Relaxed surfaces of Sc2GeO5 (C2/c)

Miller indices refer to the conventional cell with roughly a = 10.9 Å, b = 10.5 Å, c = 10.7 Å, beta = 93.5°. A slab's termination, or an adsorbate's site, needn't be the most stable one. Unless it was free, the lattice is the bulk crystal's, which may come from another functional.

A (20-1) slab with O added as an adsorbate (Ge12O61Sc24), relaxed in r2SCAN with the first 51 atoms held:
97
Lattice="10.4912 0 0 5.2456 11.6733 0 0 0 24.8652" pbc="T T F"
O 10.819 6.98 6.214
O 7.633 0.695 6.343
O 2.254 4.676 6.269
O 7.905 8.529 6.305
O 5.576 10.366 6.583
Sc 3.251 3.124 6.942
Sc 8.961 6.958 6.914
Sc 14.22 10.926 6.867
O 4.859 1.808 6.996
Ge 11.672 5.762 7.117
Ge 6.753 9.318 7.324
O 7.602 5.488 7.413
Ge 6.458 1.2 7.502
O 2.242 1.555 7.489
O 13.369 9.297 7.529
O 10.255 5.039 7.881
Sc 3.69 0.228 8.098
O 5.83 8.057 8.202
Sc 8.647 3.973 8.285
Sc 3.808 7.677 8.341
O 11.023 11.46 8.393
O 12.602 6.497 8.464
O 7.653 10.338 8.513
O 7.118 2.419 8.606
O 10.025 2.433 8.842
O 2.903 3.698 8.829
O 8.538 7.539 8.844
O 13.942 11.497 8.807
O 4.807 5.794 9.101
Sc 6.797 6.341 9.058
Sc 12.412 10.059 9.221
Sc 1.565 2.144 9.329
O 10.973 8.725 9.705
Ge 9.42 1.064 9.779
O 3.174 0.816 9.898
Ge 3.832 4.637 9.986
O 7.786 4.6 9.994
O 13.647 8.415 10.033
Ge 9.406 8.126 10.221
O 0.515 0.522 10.289
Sc 12.071 7.041 10.464
Sc 7.199 10.786 10.574
Sc 6.738 2.834 10.661
O 4.78 3.413 10.815
O 8.452 1.661 11.091
O 2.871 5.543 11.13
O 10.03 6.697 11.079
O 7.117 6.855 11.158
O 8.62 9.321 11.207
O 12.865 10.632 11.236
O 2.04 2.84 11.274
O 5.72 9.459 11.265
O 5.706 1.09 11.543
Sc 3.746 1.659 11.72
Sc 8.534 5.387 11.791
Sc 14.166 9.14 11.899
O 9.977 3.976 12.082
Ge 6.34 8.053 12.164
O 12.587 7.753 12.323
Ge 11.903 11.541 12.372
O 7.956 11.564 12.39
O 7.32 3.688 12.463
Ge 11.569 3.443 12.59
O 4.772 7.463 12.682
Sc 8.925 2.358 13.034
Sc 3.329 6.119 13.144
Sc 8.945 9.823 13.207
O 10.917 10.369 13.224
O 7.569 0.814 13.534
O 10.965 2.082 13.547
O 7.212 8.68 13.531
O 12.285 4.688 13.556
O 3.363 2.089 13.765
O 8.058 5.853 13.85
O 13.573 9.68 13.881
O 4.711 4.714 13.966
Sc 11.912 8.484 14.006
Sc 1.788 0.553 14.139
O 9.889 8.113 14.113
O 5.448 11.059 14.209
Sc 6.79 4.276 14.261
O 12.857 6.883 14.832
O 8.252 2.959 14.868
Ge 4.029 3.304 14.867
Ge 8.971 6.874 15.026
O 8.391 10.703 14.974
Ge 14.579 10.432 15.15
Sc 7.254 1.393 15.427
O 5.634 2.702 15.368
Sc 12.003 5.257 15.496
Sc 6.796 9.264 15.517
O 10.152 5.828 15.762
O 2.862 3.833 16.022
O 7.509 11.256 15.991
O 13.583 11.553 16.043
O 7.853 7.68 16.071
O 4.924 9.225 16.083

A (20-1) slab with O added as an adsorbate (Ge12O61Sc24), relaxed in r2SCAN with the first 51 atoms held:
97
Lattice="10.4912 0 0 5.2456 11.6733 0 0 0 24.8652" pbc="T T F"
O 10.819 6.98 6.214
O 7.633 0.695 6.343
O 2.254 4.676 6.269
O 7.905 8.529 6.305
O 5.576 10.366 6.583
Sc 3.251 3.124 6.942
Sc 8.961 6.958 6.914
Sc 14.22 10.926 6.867
O 4.859 1.808 6.996
Ge 11.672 5.762 7.117
Ge 6.753 9.318 7.324
O 7.602 5.488 7.413
Ge 6.458 1.2 7.502
O 2.242 1.555 7.489
O 13.369 9.297 7.529
O 10.255 5.039 7.881
Sc 3.69 0.228 8.098
O 5.83 8.057 8.202
Sc 8.647 3.973 8.285
Sc 3.808 7.677 8.341
O 11.023 11.46 8.393
O 12.602 6.497 8.464
O 7.653 10.338 8.513
O 7.118 2.419 8.606
O 10.025 2.433 8.842
O 2.903 3.698 8.829
O 8.538 7.539 8.844
O 13.942 11.497 8.807
O 4.807 5.794 9.101
Sc 6.797 6.341 9.058
Sc 12.412 10.059 9.221
Sc 1.565 2.144 9.329
O 10.973 8.725 9.705
Ge 9.42 1.064 9.779
O 3.174 0.816 9.898
Ge 3.832 4.637 9.986
O 7.786 4.6 9.994
O 13.647 8.415 10.033
Ge 9.406 8.126 10.221
O 0.515 0.522 10.289
Sc 12.071 7.041 10.464
Sc 7.199 10.786 10.574
Sc 6.738 2.834 10.661
O 4.78 3.413 10.815
O 8.452 1.661 11.091
O 2.871 5.543 11.13
O 10.03 6.697 11.079
O 7.117 6.855 11.158
O 8.62 9.321 11.207
O 12.865 10.632 11.236
O 2.04 2.84 11.274
O 5.714 9.478 11.298
O 5.709 1.094 11.548
Sc 3.754 1.675 11.695
Sc 8.538 5.378 11.795
Sc 14.155 9.125 11.878
O 9.971 3.973 12.098
Ge 6.334 8.044 12.153
O 12.575 7.777 12.345
Ge 11.9 11.536 12.366
O 7.958 11.577 12.372
O 7.314 3.68 12.471
Ge 11.56 3.43 12.594
O 4.762 7.455 12.66
Sc 8.913 2.343 13.078
Sc 3.31 6.133 13.146
O 10.924 10.355 13.208
Sc 8.953 9.826 13.288
O 7.583 0.771 13.542
O 10.967 2.055 13.53
O 7.205 8.629 13.533
O 12.292 4.674 13.562
O 3.373 2.094 13.75
O 8.091 5.83 13.852
O 13.659 9.687 13.88
O 4.704 4.735 13.974
Sc 1.891 0.545 14.087
Sc 11.926 8.542 14.061
O 9.918 8.106 14.161
Sc 6.811 4.256 14.282
O 5.525 11.16 14.533
O 12.851 6.898 14.842
O 8.201 2.906 14.885
Ge 4.011 3.33 14.851
O 8.173 10.684 14.945
Ge 9.01 6.832 15.033
Ge 14.658 10.3 15.183
Sc 7.071 1.305 15.41
O 5.596 2.706 15.363
Sc 12.018 5.257 15.503
Sc 6.871 9.19 15.476
O 10.165 5.773 15.782
O 2.845 3.804 16.028
O 7.883 7.62 16.081
O 4.977 9.098 16.113
O 12.221 11.06 16.075
O 13.648 11.463 16.177

A (20-1) slab with O added as an adsorbate (Ge12O61Sc24), relaxed in r2SCAN with the first 51 atoms held:
97
Lattice="10.4912 0 0 5.2456 11.6733 0 0 0 24.8652" pbc="T T F"
O 10.819 6.98 6.214
O 7.633 0.695 6.343
O 2.254 4.676 6.269
O 7.905 8.529 6.305
O 5.576 10.366 6.583
Sc 3.251 3.124 6.942
Sc 8.961 6.958 6.914
Sc 14.22 10.926 6.867
O 4.859 1.808 6.996
Ge 11.672 5.762 7.117
Ge 6.753 9.318 7.324
O 7.602 5.488 7.413
Ge 6.458 1.2 7.502
O 2.242 1.555 7.489
O 13.369 9.297 7.529
O 10.255 5.039 7.881
Sc 3.69 0.228 8.098
O 5.83 8.057 8.202
Sc 8.647 3.973 8.285
Sc 3.808 7.677 8.341
O 11.023 11.46 8.393
O 12.602 6.497 8.464
O 7.653 10.338 8.513
O 7.118 2.419 8.606
O 10.025 2.433 8.842
O 2.903 3.698 8.829
O 8.538 7.539 8.844
O 13.942 11.497 8.807
O 4.807 5.794 9.101
Sc 6.797 6.341 9.058
Sc 12.412 10.059 9.221
Sc 1.565 2.144 9.329
O 10.973 8.725 9.705
Ge 9.42 1.064 9.779
O 3.174 0.816 9.898
Ge 3.832 4.637 9.986
O 7.786 4.6 9.994
O 13.647 8.415 10.033
Ge 9.406 8.126 10.221
O 0.515 0.522 10.289
Sc 12.071 7.041 10.464
Sc 7.199 10.786 10.574
Sc 6.738 2.834 10.661
O 4.78 3.413 10.815
O 8.452 1.661 11.091
O 2.871 5.543 11.13
O 10.03 6.697 11.079
O 7.117 6.855 11.158
O 8.62 9.321 11.207
O 12.865 10.632 11.236
O 2.04 2.84 11.274
O 5.727 9.432 11.201
O 5.696 1.074 11.498
Sc 3.755 1.674 11.693
Sc 8.532 5.372 11.784
Sc 14.188 9.212 11.938
O 9.951 3.962 12.035
Ge 6.317 8.042 12.119
O 12.581 7.777 12.325
O 7.986 11.569 12.349
Ge 11.852 11.52 12.355
Ge 11.555 3.504 12.548
O 7.316 3.657 12.47
O 4.752 7.502 12.696
Sc 8.936 2.283 13.074
Sc 3.314 6.151 13.136
O 10.856 10.357 13.218
Sc 8.867 9.852 13.287
O 5.314 11.066 13.261
O 7.468 0.798 13.549
O 12.263 4.75 13.52
O 7.197 8.572 13.513
O 10.979 2.207 13.573
O 3.339 2.057 13.737
O 8.076 5.802 13.849
Sc 1.68 0.53 13.949
O 4.684 4.71 13.945
Sc 11.849 8.469 13.994
O 13.503 9.669 13.959
Sc 6.778 4.248 14.249
O 9.832 8.135 14.222
O 10.054 0.088 14.477
Ge 3.98 3.297 14.823
O 12.835 6.898 14.841
O 8.204 2.908 14.888
O 7.864 10.682 14.928
Ge 8.962 6.805 15.048
Ge 14.292 10.478 15.31
Sc 7.121 1.385 15.424
O 5.573 2.705 15.365
Sc 6.784 9.076 15.446
Sc 11.995 5.25 15.477
O 10.146 5.778 15.79
O 2.827 3.814 15.996
O 7.784 7.52 16.103
O 4.957 9.452 16.062
O 13.166 11.42 16.227

A (20-1) slab with O added as an adsorbate (Ge12O61Sc24), relaxed in r2SCAN with the first 51 atoms held:
97
Lattice="10.4912 0 0 5.2456 11.6733 0 0 0 24.8652" pbc="T T F"
O 10.819 6.98 6.214
O 7.633 0.695 6.343
O 2.254 4.676 6.269
O 7.905 8.529 6.305
O 5.576 10.366 6.583
Sc 3.251 3.124 6.942
Sc 8.961 6.958 6.914
Sc 14.22 10.926 6.867
O 4.859 1.808 6.996
Ge 11.672 5.762 7.117
Ge 6.753 9.318 7.324
O 7.602 5.488 7.413
Ge 6.458 1.2 7.502
O 2.242 1.555 7.489
O 13.369 9.297 7.529
O 10.255 5.039 7.881
Sc 3.69 0.228 8.098
O 5.83 8.057 8.202
Sc 8.647 3.973 8.285
Sc 3.808 7.677 8.341
O 11.023 11.46 8.393
O 12.602 6.497 8.464
O 7.653 10.338 8.513
O 7.118 2.419 8.606
O 10.025 2.433 8.842
O 2.903 3.698 8.829
O 8.538 7.539 8.844
O 13.942 11.497 8.807
O 4.807 5.794 9.101
Sc 6.797 6.341 9.058
Sc 12.412 10.059 9.221
Sc 1.565 2.144 9.329
O 10.973 8.725 9.705
Ge 9.42 1.064 9.779
O 3.174 0.816 9.898
Ge 3.832 4.637 9.986
O 7.786 4.6 9.994
O 13.647 8.415 10.033
Ge 9.406 8.126 10.221
O 0.515 0.522 10.289
Sc 12.071 7.041 10.464
Sc 7.199 10.786 10.574
Sc 6.738 2.834 10.661
O 4.78 3.413 10.815
O 8.452 1.661 11.091
O 2.871 5.543 11.13
O 10.03 6.697 11.079
O 7.117 6.855 11.158
O 8.62 9.321 11.207
O 12.865 10.632 11.236
O 2.04 2.84 11.274
O 5.706 9.477 11.29
O 5.721 1.091 11.564
Sc 3.761 1.661 11.684
Sc 8.527 5.377 11.799
Sc 14.159 9.141 11.9
O 9.996 4.001 12.085
Ge 6.337 8.05 12.147
O 12.59 7.756 12.336
Ge 11.926 11.55 12.406
O 7.961 11.568 12.36
O 7.318 3.695 12.483
Ge 11.57 3.43 12.591
O 4.77 7.452 12.67
Sc 8.935 2.348 13.01
Sc 3.327 6.133 13.145
Sc 8.948 9.839 13.302
O 10.937 10.37 13.25
O 10.962 2.049 13.502
O 7.21 8.631 13.522
O 7.59 0.811 13.579
O 12.333 4.642 13.584
O 3.31 2.097 13.712
O 8.09 5.852 13.869
O 13.616 9.686 13.912
O 4.732 4.699 14.03
Sc 11.924 8.512 14.018
Sc 1.831 0.512 14.057
O 9.911 8.125 14.169
Sc 6.88 4.291 14.359
O 5.492 11.093 14.445
O 8.383 2.958 14.82
Ge 3.882 3.347 14.796
O 12.85 6.879 14.832
O 8.138 10.694 14.943
Ge 8.981 6.882 15.055
O 5.409 2.374 15.25
Ge 14.568 10.413 15.247
Sc 6.777 9.228 15.446
Sc 7.363 1.452 15.519
Sc 11.984 5.272 15.512
O 10.149 5.826 15.8
O 2.804 3.794 16.049
O 7.834 7.667 16.074
O 13.575 11.544 16.129
O 6.211 3.216 16.171
O 4.92 9.192 16.15

A (20-1) slab with O added as an adsorbate (Ge12O61Sc24), relaxed in HSE06+D4 with the first 51 atoms held:
97
Lattice="10.4912 0 0 5.2456 11.6733 0 0 0 24.8652" pbc="T T F"
O 10.819 6.98 6.214
O 7.633 0.695 6.343
O 2.254 4.676 6.269
O 7.905 8.529 6.305
O 5.576 10.366 6.583
Sc 3.251 3.124 6.942
Sc 8.961 6.958 6.914
Sc 14.22 10.926 6.867
O 4.859 1.808 6.996
Ge 11.672 5.762 7.117
Ge 6.753 9.318 7.324
O 7.602 5.488 7.413
Ge 6.458 1.2 7.502
O 2.242 1.555 7.489
O 13.369 9.297 7.529
O 10.255 5.039 7.881
Sc 3.69 0.228 8.098
O 5.83 8.057 8.202
Sc 8.647 3.973 8.285
Sc 3.808 7.677 8.341
O 11.023 11.46 8.393
O 12.602 6.497 8.464
O 7.653 10.338 8.513
O 7.118 2.419 8.606
O 10.025 2.433 8.842
O 2.903 3.698 8.829
O 8.538 7.539 8.844
O 13.942 11.497 8.807
O 4.807 5.794 9.101
Sc 6.797 6.341 9.058
Sc 12.412 10.059 9.221
Sc 1.565 2.144 9.329
O 10.973 8.725 9.705
Ge 9.42 1.064 9.779
O 3.174 0.816 9.898
Ge 3.832 4.637 9.986
O 7.786 4.6 9.994
O 13.647 8.415 10.033
Ge 9.406 8.126 10.221
O 0.515 0.522 10.289
Sc 12.071 7.041 10.464
Sc 7.199 10.786 10.574
Sc 6.738 2.834 10.661
O 4.78 3.413 10.815
O 8.452 1.661 11.091
O 2.871 5.543 11.13
O 10.03 6.697 11.079
O 7.117 6.855 11.158
O 8.62 9.321 11.207
O 12.865 10.632 11.236
O 2.04 2.84 11.274
O 5.723 9.456 11.245
O 5.705 1.092 11.524
Sc 3.747 1.661 11.7
Sc 8.537 5.385 11.773
Sc 14.168 9.142 11.88
O 9.975 3.976 12.065
Ge 6.337 8.057 12.145
O 12.592 7.754 12.3
O 7.327 3.69 12.438
Ge 11.899 11.546 12.353
O 7.958 11.565 12.366
Ge 11.564 3.452 12.573
O 4.769 7.473 12.657
Sc 8.927 2.365 13.012
Sc 3.333 6.129 13.12
Sc 8.946 9.83 13.189
O 10.909 10.378 13.2
O 7.561 0.827 13.504
O 10.96 2.095 13.526
O 12.284 4.699 13.524
O 7.209 8.689 13.504
O 3.355 2.089 13.732
O 8.053 5.851 13.816
O 13.56 9.68 13.846
O 4.712 4.713 13.922
Sc 11.907 8.484 13.968
Sc 1.768 0.554 14.087
O 9.886 8.118 14.068
O 5.427 11.073 14.135
Sc 6.785 4.276 14.221
O 8.238 2.964 14.832
Ge 4.027 3.308 14.818
O 12.848 6.889 14.791
O 8.365 10.71 14.934
Ge 8.971 6.876 14.975
Ge 14.578 10.443 15.092
O 5.631 2.706 15.31
Sc 7.25 1.399 15.383
Sc 12.003 5.267 15.45
Sc 6.794 9.258 15.476
O 10.159 5.835 15.699
O 7.48 11.254 15.927
O 2.864 3.849 15.967
O 7.858 7.682 16.02
O 4.927 9.238 16.015
O 13.587 11.566 15.983

A (20-1) slab with O added as an adsorbate (Ge12O61Sc24), relaxed in HSE06+D4 with the first 51 atoms held:
97
Lattice="10.4912 0 0 5.2456 11.6733 0 0 0 24.8652" pbc="T T F"
O 10.819 6.98 6.214
O 7.633 0.695 6.343
O 2.254 4.676 6.269
O 7.905 8.529 6.305
O 5.576 10.366 6.583
Sc 3.251 3.124 6.942
Sc 8.961 6.958 6.914
Sc 14.22 10.926 6.867
O 4.859 1.808 6.996
Ge 11.672 5.762 7.117
Ge 6.753 9.318 7.324
O 7.602 5.488 7.413
Ge 6.458 1.2 7.502
O 2.242 1.555 7.489
O 13.369 9.297 7.529
O 10.255 5.039 7.881
Sc 3.69 0.228 8.098
O 5.83 8.057 8.202
Sc 8.647 3.973 8.285
Sc 3.808 7.677 8.341
O 11.023 11.46 8.393
O 12.602 6.497 8.464
O 7.653 10.338 8.513
O 7.118 2.419 8.606
O 10.025 2.433 8.842
O 2.903 3.698 8.829
O 8.538 7.539 8.844
O 13.942 11.497 8.807
O 4.807 5.794 9.101
Sc 6.797 6.341 9.058
Sc 12.412 10.059 9.221
Sc 1.565 2.144 9.329
O 10.973 8.725 9.705
Ge 9.42 1.064 9.779
O 3.174 0.816 9.898
Ge 3.832 4.637 9.986
O 7.786 4.6 9.994
O 13.647 8.415 10.033
Ge 9.406 8.126 10.221
O 0.515 0.522 10.289
Sc 12.071 7.041 10.464
Sc 7.199 10.786 10.574
Sc 6.738 2.834 10.661
O 4.78 3.413 10.815
O 8.452 1.661 11.091
O 2.871 5.543 11.13
O 10.03 6.697 11.079
O 7.117 6.855 11.158
O 8.62 9.321 11.207
O 12.865 10.632 11.236
O 2.04 2.84 11.274
O 5.718 9.476 11.277
O 5.706 1.095 11.527
Sc 3.757 1.679 11.676
Sc 8.542 5.375 11.772
Sc 14.156 9.132 11.861
O 9.97 3.976 12.066
Ge 6.33 8.048 12.132
O 12.578 7.776 12.318
Ge 11.892 11.541 12.349
O 7.963 11.577 12.348
O 7.322 3.68 12.443
Ge 11.559 3.461 12.569
O 4.759 7.473 12.64
Sc 8.923 2.345 13.056
Sc 3.318 6.147 13.119
O 10.905 10.366 13.185
Sc 8.938 9.845 13.264
O 7.569 0.785 13.514
O 10.972 2.111 13.526
O 12.295 4.703 13.524
O 7.207 8.625 13.506
O 3.368 2.092 13.714
O 8.094 5.822 13.814
O 4.705 4.738 13.922
O 13.623 9.676 13.852
Sc 1.842 0.556 14.024
Sc 11.912 8.533 14.014
O 9.904 8.118 14.131
Sc 6.807 4.258 14.236
O 5.41 11.256 14.304
O 8.191 2.92 14.844
Ge 4.01 3.334 14.794
O 12.849 6.91 14.803
O 8.094 10.689 14.911
Ge 9.018 6.82 14.982
Ge 14.653 10.363 15.084
O 5.596 2.72 15.303
Sc 7.071 1.33 15.369
Sc 6.896 9.145 15.445
Sc 12.027 5.268 15.455
O 10.181 5.773 15.721
O 2.854 3.824 15.97
O 7.888 7.578 16.046
O 5.017 9.212 16.034
O 12.248 11.115 16.08
O 13.658 11.504 16.107
